Relaxed structures from a DFT study of the bcc Mo(110) / 7.2 Cl atoms per nm² / hcp Ru(0001) junction

They can include metastable forms and reference structures, such as a clean host or a free molecule. Learned potentials proposed many of the starting structures, and made any amorphous part.

The stack (Cl7Mo73Ru75), relaxed in r2SCAN under constraints:
155
Lattice="8.1493 0 0 1.434 11.8575 0 0 0 36" pbc="T T F"
Mo 1.506 0.423 6.5
Mo 4.519 1.27 6.5
Mo 7.532 2.117 6.5
Mo 2.396 2.964 6.5
Mo 5.409 3.811 6.5
Mo 8.422 4.658 6.5
Mo 3.285 5.505 6.5
Mo 6.298 6.352 6.5
Mo 1.162 7.199 6.5
Mo 4.175 8.046 6.5
Mo 7.187 8.893 6.5
Mo 2.051 9.74 6.5
Mo 5.064 10.587 6.5
Mo 8.077 11.434 6.5
Mo 0 0 8.745
Mo 3.013 0.847 8.745
Mo 6.026 1.694 8.745
Mo 0.889 2.541 8.745
Mo 3.902 3.388 8.745
Mo 6.915 4.235 8.745
Mo 1.779 5.082 8.745
Mo 4.792 5.929 8.745
Mo 7.805 6.776 8.745
Mo 2.668 7.623 8.745
Mo 5.681 8.47 8.745
Mo 8.694 9.317 8.745
Mo 3.558 10.164 8.745
Mo 6.57 11.011 8.745
Mo 1.5 0.445 10.984
Mo 4.516 1.279 10.996
Mo 7.527 2.121 10.997
Mo 2.387 2.966 11.001
Mo 5.402 3.809 11.003
Mo 8.421 4.666 10.994
Mo 3.281 5.512 11.004
Mo 6.305 6.329 10.958
Mo 1.176 7.175 10.959
Mo 4.185 8.044 10.999
Mo 7.186 8.897 11.015
Mo 2.042 9.742 10.989
Mo 5.046 10.609 11.009
Mo 8.071 11.453 10.985
Mo 5.73 8.366 13.13
Mo 8.754 9.23 13.109
Mo 3.592 10.224 13.142
Mo 8.134 0.02 13.234
Mo 0.845 2.577 13.231
Mo 6.897 4.233 13.236
Mo 4.814 5.931 13.23
Mo 2.97 0.903 13.278
Mo 5.983 1.731 13.261
Mo 3.866 3.425 13.263
Mo 1.775 5.091 13.265
Mo 7.812 6.771 13.272
Mo 2.688 7.648 13.267
Mo 6.6 11.103 13.267
Cl 5.26 9.888 14.914
Cl 8.419 10.619 15.033
Mo 1.438 0.509 15.418
Mo 4.443 1.325 15.449
Mo 7.499 2.122 15.491
Mo 2.372 2.915 15.499
Mo 5.36 3.819 15.487
Mo 8.369 4.674 15.495
Mo 3.251 5.551 15.523
Mo 6.286 6.298 15.456
Mo 0.966 7.134 15.479
Cl 3.15 7.987 15.685
Cl 3.135 10.718 17.2
Cl 5.714 8.107 17.252
Cl 6.475 11.315 17.314
Cl 8.818 8.91 17.554
Mo 5.864 1.725 17.7
Mo 0.857 2.531 17.748
Mo 3.86 3.416 17.749
Mo 1.722 5.068 17.711
Mo 2.886 0.901 17.843
Mo 6.876 4.167 17.772
Mo 4.932 5.816 17.832
Mo 7.809 6.722 17.763
Ru 6.868 1.683 19.94
Ru 5.351 4.007 19.942
Ru 1.331 1.57 20.023
Ru 4.058 1.661 19.954
Ru 2.636 4.003 20.001
Ru 8.153 4.034 19.999
Ru 1.276 6.377 19.997
Ru 3.953 6.395 20.02
Ru 6.752 6.351 20.022
Ru 5.411 8.731 20.016
Ru 8.181 8.704 19.98
Ru 4.07 11.044 20
Ru 1.361 11.139 20.046
Ru 6.802 11.127 19.971
Ru 2.733 8.734 20.062
Ru 5.459 10.319 22.031
Ru 8.149 10.327 22.04
Ru 2.7 0.807 22.105
Ru 5.404 0.821 22.063
Ru 8.108 0.806 22.102
Ru 1.332 3.17 22.132
Ru 4.043 3.191 22.11
Ru 6.75 3.203 22.085
Ru 2.678 5.561 22.135
Ru 5.372 5.56 22.097
Ru 8.118 5.571 22.109
Ru 1.353 7.95 22.093
Ru 6.785 7.949 22.066
Ru 4.076 7.954 22.08
Ru 2.711 10.315 22.092
Ru 1.315 1.611 24.224
Ru 4.037 1.617 24.215
Ru 6.742 1.622 24.206
Ru 2.681 3.985 24.23
Ru 5.392 3.988 24.22
Ru 8.108 3.988 24.211
Ru 1.328 6.366 24.211
Ru 4.048 6.365 24.227
Ru 6.758 6.362 24.212
Ru 2.711 8.734 24.216
Ru 5.431 8.739 24.218
Ru 8.14 8.741 24.205
Ru 1.358 11.099 24.229
Ru 4.091 11.095 24.207
Ru 6.802 11.105 24.217
Ru 2.663 0.825 26.334
Ru 5.379 0.825 26.334
Ru 8.096 0.825 26.334
Ru 1.32 3.197 26.334
Ru 4.036 3.197 26.334
Ru 6.753 3.197 26.334
Ru 2.693 5.568 26.334
Ru 5.41 5.568 26.334
Ru 8.126 5.568 26.334
Ru 1.35 7.94 26.334
Ru 4.067 7.94 26.334
Ru 6.783 7.94 26.334
Ru 2.724 10.311 26.334
Ru 5.44 10.311 26.334
Ru 8.157 10.311 26.334
Ru 1.308 1.619 28.455
Ru 4.024 1.619 28.455
Ru 6.74 1.619 28.455
Ru 2.681 3.99 28.455
Ru 5.397 3.99 28.455
Ru 8.114 3.99 28.455
Ru 1.338 6.362 28.455
Ru 4.054 6.362 28.455
Ru 6.771 6.362 28.455
Ru 2.711 8.733 28.455
Ru 5.428 8.733 28.455
Ru 8.144 8.733 28.455
Ru 1.368 11.105 28.455
Ru 4.085 11.105 28.455
Ru 6.801 11.105 28.455

One of the parted halves (Cl5Mo65), relaxed in r2SCAN with the first 28 atoms held:
70
Lattice="8.1493 0 0 1.434 11.8575 0 0 0 36" pbc="T T F"
Mo 1.506 0.423 6.5
Mo 4.519 1.27 6.5
Mo 7.532 2.117 6.5
Mo 2.396 2.964 6.5
Mo 5.409 3.811 6.5
Mo 8.422 4.658 6.5
Mo 3.285 5.505 6.5
Mo 6.298 6.352 6.5
Mo 1.162 7.199 6.5
Mo 4.175 8.046 6.5
Mo 7.187 8.893 6.5
Mo 2.051 9.74 6.5
Mo 5.064 10.587 6.5
Mo 8.077 11.434 6.5
Mo 0 0 8.745
Mo 3.013 0.847 8.745
Mo 6.026 1.694 8.745
Mo 0.889 2.541 8.745
Mo 3.902 3.388 8.745
Mo 6.915 4.235 8.745
Mo 1.779 5.082 8.745
Mo 4.792 5.929 8.745
Mo 7.805 6.776 8.745
Mo 2.668 7.623 8.745
Mo 5.681 8.47 8.745
Mo 8.694 9.317 8.745
Mo 3.558 10.164 8.745
Mo 6.57 11.011 8.745
Mo 1.48 0.409 11.013
Mo 4.489 1.267 10.994
Mo 7.512 2.129 10.978
Mo 2.378 2.953 10.984
Mo 5.399 3.808 10.963
Mo 8.418 4.657 10.992
Mo 3.283 5.504 10.976
Mo 6.302 6.361 10.983
Mo 1.171 7.186 10.962
Mo 4.186 8.062 10.999
Mo 7.213 8.889 10.997
Mo 2.061 9.738 11.005
Mo 5.075 10.582 11.028
Mo 8.064 11.435 11.002
Mo 6.056 1.679 13.205
Mo 3.897 3.395 13.216
Mo 6.91 4.267 13.224
Mo 1.738 5.046 13.198
Mo 4.761 5.927 13.192
Mo 2.667 7.642 13.202
Mo 8.678 9.336 13.164
Mo 6.585 11.007 13.209
Mo 1.44 11.847 13.178
Mo 3.046 0.851 13.263
Mo 0.905 2.51 13.26
Mo 7.809 6.801 13.25
Mo 5.691 8.463 13.251
Mo 3.546 10.212 13.329
Mo 4.102 8.121 15.204
Mo 7.36 2.115 15.343
Mo 5.419 3.796 15.283
Mo 1.175 7.089 15.273
Mo 4.562 1.371 15.384
Mo 2.399 3.033 15.39
Mo 8.398 4.597 15.41
Mo 3.27 5.502 15.357
Mo 6.161 6.362 15.459
Cl 3.396 10.307 15.9
Cl 6.458 0.458 16.873
Cl 2.95 1.583 17.258
Cl 7.985 6.31 17.264
Cl 4.452 6.729 17.329

One of the parted halves (Cl4Mo65), relaxed in r2SCAN with the first 28 atoms held:
69
Lattice="8.1493 0 0 1.434 11.8575 0 0 0 36" pbc="T T F"
Mo 1.506 0.423 6.5
Mo 4.519 1.27 6.5
Mo 7.532 2.117 6.5
Mo 2.396 2.964 6.5
Mo 5.409 3.811 6.5
Mo 8.422 4.658 6.5
Mo 3.285 5.505 6.5
Mo 6.298 6.352 6.5
Mo 1.162 7.199 6.5
Mo 4.175 8.046 6.5
Mo 7.187 8.893 6.5
Mo 2.051 9.74 6.5
Mo 5.064 10.587 6.5
Mo 8.077 11.434 6.5
Mo 0 0 8.745
Mo 3.013 0.847 8.745
Mo 6.026 1.694 8.745
Mo 0.889 2.541 8.745
Mo 3.902 3.388 8.745
Mo 6.915 4.235 8.745
Mo 1.779 5.082 8.745
Mo 4.792 5.929 8.745
Mo 7.805 6.776 8.745
Mo 2.668 7.623 8.745
Mo 5.681 8.47 8.745
Mo 8.694 9.317 8.745
Mo 3.558 10.164 8.745
Mo 6.57 11.011 8.745
Mo 1.481 0.41 11.012
Mo 4.489 1.267 10.993
Mo 7.513 2.128 10.977
Mo 2.377 2.955 10.987
Mo 5.398 3.807 10.961
Mo 8.418 4.655 10.99
Mo 3.283 5.505 10.972
Mo 6.307 6.361 10.983
Mo 1.171 7.187 10.971
Mo 4.185 8.062 10.993
Mo 7.218 8.893 10.998
Mo 2.062 9.74 11.013
Mo 5.071 10.586 11.027
Mo 8.063 11.437 11.004
Mo 6.054 1.681 13.208
Mo 3.899 3.385 13.214
Mo 6.914 4.261 13.218
Mo 1.749 5.057 13.212
Mo 4.757 5.916 13.171
Mo 2.68 7.645 13.212
Mo 5.692 8.475 13.225
Mo 8.685 9.332 13.162
Mo 6.586 11.012 13.212
Mo 1.449 11.844 13.181
Mo 3.045 0.84 13.262
Mo 0.903 2.511 13.265
Mo 7.795 6.801 13.256
Mo 3.549 10.228 13.32
Mo 4.165 8.039 15.224
Mo 7.33 2.128 15.344
Mo 5.399 3.825 15.295
Mo 3.248 5.506 15.331
Mo 1.253 7.03 15.346
Mo 4.558 1.372 15.389
Mo 2.382 3.008 15.386
Mo 8.407 4.593 15.427
Mo 6.215 6.369 15.362
Cl 3.478 10.199 15.958
Cl 6.444 0.476 16.891
Cl 2.909 1.522 17.229
Cl 7.881 6.328 17.267

One of the parted halves (Cl3Mo6Ru78), relaxed in r2SCAN with the first 30 atoms held:
87
Lattice="8.1493 0 0 1.434 11.8575 0 0 0 36" pbc="T T F"
Ru 0.33 2.344 26.394
Ru 3.047 2.344 26.394
Ru 5.763 2.344 26.394
Ru 1.704 4.715 26.394
Ru 4.42 4.715 26.394
Ru 7.136 4.715 26.394
Ru 3.077 7.087 26.394
Ru 5.793 7.087 26.394
Ru 8.51 7.087 26.394
Ru 1.734 9.458 26.394
Ru 4.45 9.458 26.394
Ru 7.167 9.458 26.394
Ru 3.107 11.83 26.394
Ru 5.824 11.83 26.394
Ru 8.54 11.83 26.394
Ru 1.686 1.55 28.516
Ru 4.402 1.55 28.516
Ru 7.119 1.55 28.516
Ru 3.059 3.922 28.516
Ru 5.775 3.922 28.516
Ru 8.492 3.922 28.516
Ru 1.716 6.293 28.516
Ru 4.432 6.293 28.516
Ru 7.149 6.293 28.516
Ru 3.089 8.665 28.516
Ru 5.806 8.665 28.516
Ru 8.522 8.665 28.516
Ru 1.746 11.036 28.516
Ru 4.463 11.036 28.516
Ru 7.179 11.036 28.516
Cl 1.539 3.091 15.965
Cl 4.552 1.321 16.291
Cl 1.764 8.333 16.272
Mo 2.972 2.364 17.944
Mo 1.712 4.676 17.946
Mo 5.883 2.367 17.988
Ru 8.437 2.413 17.962
Ru 4.416 4.779 18.009
Mo 7.058 4.813 18.015
Ru 5.824 7.018 17.989
Mo 3.076 7.155 17.974
Mo 8.528 7.295 18.016
Ru 1.7 1.51 19.961
Ru 4.418 1.502 20.033
Ru 7.125 1.502 20.002
Ru 3.053 3.905 19.995
Ru 5.766 3.92 20.03
Ru 8.488 3.933 20.004
Ru 1.725 6.293 20.004
Ru 4.445 6.29 20.041
Ru 3.094 8.698 20.001
Ru 5.817 8.691 20.036
Ru 8.514 8.711 20
Ru 7.14 6.295 20.079
Ru 1.752 11.019 20.082
Ru 4.462 11.022 20.092
Ru 7.178 11.021 20.095
Ru 3.041 2.335 22.143
Ru 3.083 7.097 22.137
Ru 4.453 9.446 22.133
Ru 7.158 9.449 22.142
Ru 1.738 9.45 22.144
Ru 3.108 11.82 22.135
Ru 5.82 11.812 22.144
Ru 0.329 2.336 22.172
Ru 5.767 2.337 22.153
Ru 1.696 4.709 22.16
Ru 4.409 4.716 22.205
Ru 7.15 4.701 22.17
Ru 5.787 7.125 22.174
Ru 8.517 7.104 22.159
Ru 8.539 11.81 22.151
Ru 1.69 1.547 24.268
Ru 4.401 1.546 24.276
Ru 7.118 1.547 24.27
Ru 3.057 3.919 24.286
Ru 5.776 3.919 24.293
Ru 8.494 3.923 24.294
Ru 1.717 6.292 24.283
Ru 4.431 6.292 24.289
Ru 7.151 6.291 24.289
Ru 3.087 8.663 24.286
Ru 5.805 8.664 24.294
Ru 8.526 8.667 24.286
Ru 1.75 11.032 24.276
Ru 4.462 11.036 24.275
Ru 7.179 11.038 24.275

One of the parted halves (Cl3Mo65), relaxed in r2SCAN with the first 28 atoms held:
68
Lattice="8.1493 0 0 1.434 11.8575 0 0 0 36" pbc="T T F"
Mo 1.506 0.423 6.5
Mo 4.519 1.27 6.5
Mo 7.532 2.117 6.5
Mo 2.396 2.964 6.5
Mo 5.409 3.811 6.5
Mo 8.422 4.658 6.5
Mo 3.285 5.505 6.5
Mo 6.298 6.352 6.5
Mo 1.162 7.199 6.5
Mo 4.175 8.046 6.5
Mo 7.187 8.893 6.5
Mo 2.051 9.74 6.5
Mo 5.064 10.587 6.5
Mo 8.077 11.434 6.5
Mo 0 0 8.745
Mo 3.013 0.847 8.745
Mo 6.026 1.694 8.745
Mo 0.889 2.541 8.745
Mo 3.902 3.388 8.745
Mo 6.915 4.235 8.745
Mo 1.779 5.082 8.745
Mo 4.792 5.929 8.745
Mo 7.805 6.776 8.745
Mo 2.668 7.623 8.745
Mo 5.681 8.47 8.745
Mo 8.694 9.317 8.745
Mo 3.558 10.164 8.745
Mo 6.57 11.011 8.745
Mo 1.479 0.419 11.002
Mo 4.493 1.263 10.992
Mo 7.512 2.129 10.981
Mo 2.377 2.953 10.988
Mo 5.397 3.807 10.962
Mo 8.419 4.656 10.99
Mo 3.284 5.506 10.976
Mo 6.307 6.361 10.984
Mo 1.174 7.193 10.984
Mo 4.19 8.048 10.982
Mo 7.211 8.897 11.004
Mo 2.054 9.74 11.005
Mo 5.07 10.589 11.016
Mo 8.07 11.438 11.004
Mo 6.056 1.673 13.209
Mo 3.898 3.379 13.216
Mo 6.914 4.265 13.219
Mo 1.749 5.058 13.215
Mo 4.751 5.922 13.169
Mo 2.685 7.662 13.238
Mo 5.692 8.484 13.24
Mo 8.702 9.339 13.185
Mo 3.584 10.203 13.204
Mo 6.576 11.015 13.241
Mo 1.473 11.834 13.188
Mo 3.039 0.831 13.263
Mo 0.903 2.509 13.263
Mo 7.796 6.804 13.255
Mo 4.214 7.976 15.232
Mo 5.393 3.826 15.29
Mo 3.239 5.49 15.342
Mo 1.242 7.023 15.342
Mo 4.557 1.345 15.375
Mo 7.315 2.141 15.353
Mo 2.37 3.002 15.387
Mo 8.4 4.572 15.434
Mo 6.197 6.408 15.371
Cl 6.443 0.5 16.92
Cl 2.856 1.412 17.171
Cl 7.863 6.31 17.263

One of the parted halves (Cl4Mo6Ru78), relaxed in r2SCAN with the first 30 atoms held:
88
Lattice="8.1493 0 0 1.434 11.8575 0 0 0 36" pbc="T T F"
Ru 0.33 2.344 26.394
Ru 3.047 2.344 26.394
Ru 5.763 2.344 26.394
Ru 1.704 4.715 26.394
Ru 4.42 4.715 26.394
Ru 7.136 4.715 26.394
Ru 3.077 7.087 26.394
Ru 5.793 7.087 26.394
Ru 8.51 7.087 26.394
Ru 1.734 9.458 26.394
Ru 4.45 9.458 26.394
Ru 7.167 9.458 26.394
Ru 3.107 11.83 26.394
Ru 5.824 11.83 26.394
Ru 8.54 11.83 26.394
Ru 1.686 1.55 28.516
Ru 4.402 1.55 28.516
Ru 7.119 1.55 28.516
Ru 3.059 3.922 28.516
Ru 5.775 3.922 28.516
Ru 8.492 3.922 28.516
Ru 1.716 6.293 28.516
Ru 4.432 6.293 28.516
Ru 7.149 6.293 28.516
Ru 3.089 8.665 28.516
Ru 5.806 8.665 28.516
Ru 8.522 8.665 28.516
Ru 1.746 11.036 28.516
Ru 4.463 11.036 28.516
Ru 7.179 11.036 28.516
Cl 1.557 3.088 15.968
Cl 7.026 6.487 16.025
Cl 4.586 1.351 16.291
Cl 1.909 8.379 16.284
Mo 1.726 4.66 17.949
Ru 0.315 2.413 17.965
Mo 2.993 2.351 17.954
Mo 5.903 2.421 17.985
Ru 4.403 4.798 18.023
Mo 7.084 4.833 17.969
Ru 5.776 7.124 18.025
Mo 3.103 7.174 18.004
Mo 8.599 7.239 17.953
Ru 1.703 1.509 19.966
Ru 4.424 1.501 20.032
Ru 7.129 1.509 19.998
Ru 3.064 3.906 19.998
Ru 5.771 3.923 20.032
Ru 8.486 3.94 19.995
Ru 1.725 6.292 20.01
Ru 3.09 8.699 20.017
Ru 5.802 8.702 20.027
Ru 8.523 8.702 19.986
Ru 4.433 6.273 20.083
Ru 7.146 6.29 20.06
Ru 1.747 11.02 20.083
Ru 4.467 11.022 20.091
Ru 7.182 11.012 20.089
Ru 3.043 2.332 22.144
Ru 5.77 2.338 22.149
Ru 3.083 7.094 22.14
Ru 8.514 7.104 22.148
Ru 1.728 9.446 22.141
Ru 4.458 9.447 22.136
Ru 7.158 9.45 22.148
Ru 3.109 11.818 22.138
Ru 5.823 11.809 22.143
Ru 8.54 11.811 22.146
Ru 0.328 2.336 22.17
Ru 1.698 4.704 22.165
Ru 4.412 4.711 22.213
Ru 7.151 4.707 22.163
Ru 5.794 7.122 22.175
Ru 1.689 1.546 24.267
Ru 4.404 1.545 24.275
Ru 7.118 1.546 24.268
Ru 3.057 3.918 24.287
Ru 5.779 3.919 24.296
Ru 8.494 3.922 24.292
Ru 1.715 6.29 24.282
Ru 4.434 6.292 24.293
Ru 7.153 6.291 24.288
Ru 3.086 8.664 24.286
Ru 5.804 8.663 24.29
Ru 8.526 8.662 24.287
Ru 1.749 11.032 24.276
Ru 4.463 11.037 24.275
Ru 7.18 11.037 24.274

One of the parted halves (Cl5Mo65), relaxed in r2SCAN with the first 28 atoms held:
70
Lattice="8.1493 0 0 1.434 11.8575 0 0 0 36" pbc="T T F"
Mo 1.506 0.423 6.5
Mo 4.519 1.27 6.5
Mo 7.532 2.117 6.5
Mo 2.396 2.964 6.5
Mo 5.409 3.811 6.5
Mo 8.422 4.658 6.5
Mo 3.285 5.505 6.5
Mo 6.298 6.352 6.5
Mo 1.162 7.199 6.5
Mo 4.175 8.046 6.5
Mo 7.187 8.893 6.5
Mo 2.051 9.74 6.5
Mo 5.064 10.587 6.5
Mo 8.077 11.434 6.5
Mo 0 0 8.745
Mo 3.013 0.847 8.745
Mo 6.026 1.694 8.745
Mo 0.889 2.541 8.745
Mo 3.902 3.388 8.745
Mo 6.915 4.235 8.745
Mo 1.779 5.082 8.745
Mo 4.792 5.929 8.745
Mo 7.805 6.776 8.745
Mo 2.668 7.623 8.745
Mo 5.681 8.47 8.745
Mo 8.694 9.317 8.745
Mo 3.558 10.164 8.745
Mo 6.57 11.011 8.745
Mo 1.488 0.406 11.012
Mo 4.49 1.269 10.988
Mo 7.52 2.121 10.972
Mo 2.385 2.957 10.987
Mo 5.396 3.81 10.972
Mo 8.418 4.662 10.984
Mo 3.278 5.509 10.977
Mo 6.307 6.351 10.988
Mo 1.17 7.187 10.963
Mo 4.189 8.058 11.002
Mo 7.221 8.895 10.994
Mo 2.066 9.733 11.021
Mo 5.066 10.592 11.017
Mo 8.062 11.434 11.003
Mo 6.06 1.689 13.195
Mo 0.924 2.514 13.244
Mo 3.89 3.377 13.215
Mo 6.931 4.229 13.228
Mo 1.788 5.065 13.184
Mo 4.786 5.904 13.237
Mo 7.765 6.798 13.239
Mo 2.65 7.615 13.247
Mo 5.705 8.523 13.192
Mo 8.679 9.32 13.163
Mo 6.599 11.016 13.202
Mo 1.451 11.856 13.212
Mo 3.053 0.846 13.259
Mo 3.57 10.204 13.331
Mo 4.162 8.029 15.246
Mo 7.414 1.858 15.254
Mo 6.174 6.458 15.292
Mo 4.628 1.451 15.449
Mo 2.356 3.03 15.38
Mo 5.441 3.761 15.365
Mo 8.403 4.68 15.403
Mo 3.248 5.434 15.389
Mo 1.207 7.001 15.375
Cl 3.606 10.3 15.886
Cl 6.404 0.335 16.87
Cl 2.89 1.548 17.227
Cl 6.676 4.908 17.273
Cl 2.817 7.042 17.335

One of the parted halves (Cl2Mo6Ru78), relaxed in r2SCAN with the first 30 atoms held:
86
Lattice="8.1493 0 0 1.434 11.8575 0 0 0 36" pbc="T T F"
Ru 0.33 2.344 26.394
Ru 3.047 2.344 26.394
Ru 5.763 2.344 26.394
Ru 1.704 4.715 26.394
Ru 4.42 4.715 26.394
Ru 7.136 4.715 26.394
Ru 3.077 7.087 26.394
Ru 5.793 7.087 26.394
Ru 8.51 7.087 26.394
Ru 1.734 9.458 26.394
Ru 4.45 9.458 26.394
Ru 7.167 9.458 26.394
Ru 3.107 11.83 26.394
Ru 5.824 11.83 26.394
Ru 8.54 11.83 26.394
Ru 1.686 1.55 28.516
Ru 4.402 1.55 28.516
Ru 7.119 1.55 28.516
Ru 3.059 3.922 28.516
Ru 5.775 3.922 28.516
Ru 8.492 3.922 28.516
Ru 1.716 6.293 28.516
Ru 4.432 6.293 28.516
Ru 7.149 6.293 28.516
Ru 3.089 8.665 28.516
Ru 5.806 8.665 28.516
Ru 8.522 8.665 28.516
Ru 1.746 11.036 28.516
Ru 4.463 11.036 28.516
Ru 7.179 11.036 28.516
Cl 4.437 1.449 16.228
Cl 1.743 8.353 16.275
Mo 2.972 2.346 17.977
Ru 0.351 2.436 17.971
Mo 5.898 2.374 17.961
Mo 1.711 4.73 17.993
Ru 4.387 4.767 17.996
Mo 7.072 4.769 17.983
Ru 5.82 6.977 17.972
Mo 3.077 7.211 17.987
Mo 8.524 7.277 18.01
Ru 1.69 1.508 19.985
Ru 4.409 1.504 20.024
Ru 7.13 1.505 19.98
Ru 3.049 3.909 20.011
Ru 5.768 3.919 20.01
Ru 8.487 3.931 20.008
Ru 1.721 6.29 20.013
Ru 4.45 6.286 20.035
Ru 3.094 8.699 20.004
Ru 5.814 8.683 20.034
Ru 8.518 8.709 20.003
Ru 7.138 6.288 20.068
Ru 1.747 11.017 20.083
Ru 4.46 11.026 20.093
Ru 7.178 11.02 20.093
Ru 3.043 2.338 22.148
Ru 3.086 7.1 22.142
Ru 4.454 9.447 22.133
Ru 7.157 9.448 22.135
Ru 1.736 9.45 22.147
Ru 3.106 11.817 22.145
Ru 5.822 11.816 22.135
Ru 8.537 11.814 22.147
Ru 0.329 2.337 22.177
Ru 5.769 2.339 22.15
Ru 1.696 4.706 22.175
Ru 4.411 4.714 22.202
Ru 7.145 4.7 22.171
Ru 5.788 7.125 22.169
Ru 8.514 7.104 22.157
Ru 1.691 1.546 24.268
Ru 4.403 1.546 24.276
Ru 7.116 1.546 24.27
Ru 3.06 3.92 24.291
Ru 5.774 3.919 24.292
Ru 8.491 3.923 24.297
Ru 1.717 6.297 24.283
Ru 4.433 6.293 24.287
Ru 7.151 6.291 24.289
Ru 3.088 8.664 24.285
Ru 5.805 8.663 24.294
Ru 8.524 8.667 24.286
Ru 1.747 11.034 24.277
Ru 4.464 11.037 24.274
Ru 7.178 11.037 24.274

One of the parted halves (Cl4Mo65), relaxed in r2SCAN with the first 28 atoms held:
69
Lattice="8.1493 0 0 1.434 11.8575 0 0 0 36" pbc="T T F"
Mo 1.506 0.423 6.5
Mo 4.519 1.27 6.5
Mo 7.532 2.117 6.5
Mo 2.396 2.964 6.5
Mo 5.409 3.811 6.5
Mo 8.422 4.658 6.5
Mo 3.285 5.505 6.5
Mo 6.298 6.352 6.5
Mo 1.162 7.199 6.5
Mo 4.175 8.046 6.5
Mo 7.187 8.893 6.5
Mo 2.051 9.74 6.5
Mo 5.064 10.587 6.5
Mo 8.077 11.434 6.5
Mo 0 0 8.745
Mo 3.013 0.847 8.745
Mo 6.026 1.694 8.745
Mo 0.889 2.541 8.745
Mo 3.902 3.388 8.745
Mo 6.915 4.235 8.745
Mo 1.779 5.082 8.745
Mo 4.792 5.929 8.745
Mo 7.805 6.776 8.745
Mo 2.668 7.623 8.745
Mo 5.681 8.47 8.745
Mo 8.694 9.317 8.745
Mo 3.558 10.164 8.745
Mo 6.57 11.011 8.745
Mo 1.484 0.417 10.997
Mo 4.492 1.264 10.983
Mo 7.517 2.123 10.973
Mo 2.383 2.955 10.984
Mo 5.395 3.811 10.976
Mo 8.414 4.665 10.989
Mo 3.28 5.508 10.975
Mo 6.306 6.354 10.999
Mo 1.168 7.191 10.97
Mo 4.196 8.044 10.99
Mo 7.214 8.895 11.004
Mo 2.058 9.734 11.006
Mo 5.061 10.591 11.018
Mo 8.063 11.433 10.997
Mo 6.06 1.68 13.19
Mo 0.918 2.51 13.243
Mo 3.887 3.357 13.205
Mo 6.932 4.232 13.245
Mo 1.78 5.058 13.179
Mo 4.795 5.913 13.232
Mo 2.665 7.628 13.246
Mo 5.694 8.515 13.238
Mo 8.684 9.344 13.166
Mo 3.576 10.187 13.2
Mo 6.579 11.015 13.223
Mo 1.476 11.845 13.216
Mo 3.042 0.832 13.256
Mo 7.786 6.803 13.292
Mo 7.39 1.848 15.258
Mo 3.211 5.416 15.292
Mo 6.128 6.444 15.318
Mo 4.121 7.998 15.296
Mo 4.595 1.421 15.432
Mo 2.315 2.99 15.387
Mo 5.424 3.726 15.364
Mo 8.405 4.655 15.431
Mo 1.278 7.07 15.379
Cl 6.377 0.323 16.865
Cl 2.354 8.681 16.946
Cl 2.811 1.379 17.149
Cl 6.661 4.875 17.278

One of the parted halves (Cl3Mo6Ru78), relaxed in r2SCAN with the first 30 atoms held:
87
Lattice="8.1493 0 0 1.434 11.8575 0 0 0 36" pbc="T T F"
Ru 0.33 2.344 26.394
Ru 3.047 2.344 26.394
Ru 5.763 2.344 26.394
Ru 1.704 4.715 26.394
Ru 4.42 4.715 26.394
Ru 7.136 4.715 26.394
Ru 3.077 7.087 26.394
Ru 5.793 7.087 26.394
Ru 8.51 7.087 26.394
Ru 1.734 9.458 26.394
Ru 4.45 9.458 26.394
Ru 7.167 9.458 26.394
Ru 3.107 11.83 26.394
Ru 5.824 11.83 26.394
Ru 8.54 11.83 26.394
Ru 1.686 1.55 28.516
Ru 4.402 1.55 28.516
Ru 7.119 1.55 28.516
Ru 3.059 3.922 28.516
Ru 5.775 3.922 28.516
Ru 8.492 3.922 28.516
Ru 1.716 6.293 28.516
Ru 4.432 6.293 28.516
Ru 7.149 6.293 28.516
Ru 3.089 8.665 28.516
Ru 5.806 8.665 28.516
Ru 8.522 8.665 28.516
Ru 1.746 11.036 28.516
Ru 4.463 11.036 28.516
Ru 7.179 11.036 28.516
Cl 7.03 6.479 16.028
Cl 4.471 1.482 16.219
Cl 1.902 8.391 16.277
Mo 7.088 4.784 17.933
Mo 2.999 2.329 17.988
Ru 0.379 2.436 17.97
Mo 5.915 2.419 17.958
Mo 1.719 4.707 17.998
Ru 4.372 4.787 18.011
Ru 5.77 7.1 18.02
Mo 3.098 7.208 18.008
Mo 8.593 7.245 17.952
Ru 1.689 1.508 19.989
Ru 4.413 1.505 20.019
Ru 7.134 1.512 19.978
Ru 3.058 3.914 20.015
Ru 5.769 3.924 20.01
Ru 8.482 3.936 20.001
Ru 1.719 6.29 20.016
Ru 7.144 6.285 20.048
Ru 3.088 8.699 20.023
Ru 5.799 8.698 20.022
Ru 8.526 8.704 19.986
Ru 4.433 6.27 20.078
Ru 1.74 11.018 20.084
Ru 4.463 11.025 20.092
Ru 7.178 11.012 20.086
Ru 5.77 2.341 22.145
Ru 3.083 7.097 22.143
Ru 8.508 7.103 22.148
Ru 1.725 9.447 22.143
Ru 4.457 9.449 22.136
Ru 7.155 9.449 22.141
Ru 3.106 11.816 22.147
Ru 5.823 11.814 22.135
Ru 8.536 11.814 22.142
Ru 0.327 2.337 22.173
Ru 3.043 2.335 22.15
Ru 1.695 4.704 22.179
Ru 4.412 4.71 22.212
Ru 7.143 4.708 22.163
Ru 5.794 7.121 22.169
Ru 1.689 1.545 24.267
Ru 4.405 1.545 24.275
Ru 7.115 1.545 24.268
Ru 3.058 3.92 24.291
Ru 5.777 3.919 24.295
Ru 8.489 3.923 24.295
Ru 1.714 6.295 24.282
Ru 4.435 6.293 24.291
Ru 7.152 6.292 24.289
Ru 3.085 8.665 24.285
Ru 5.804 8.662 24.29
Ru 8.523 8.663 24.286
Ru 1.745 11.034 24.276
Ru 4.464 11.039 24.274
Ru 7.178 11.037 24.273
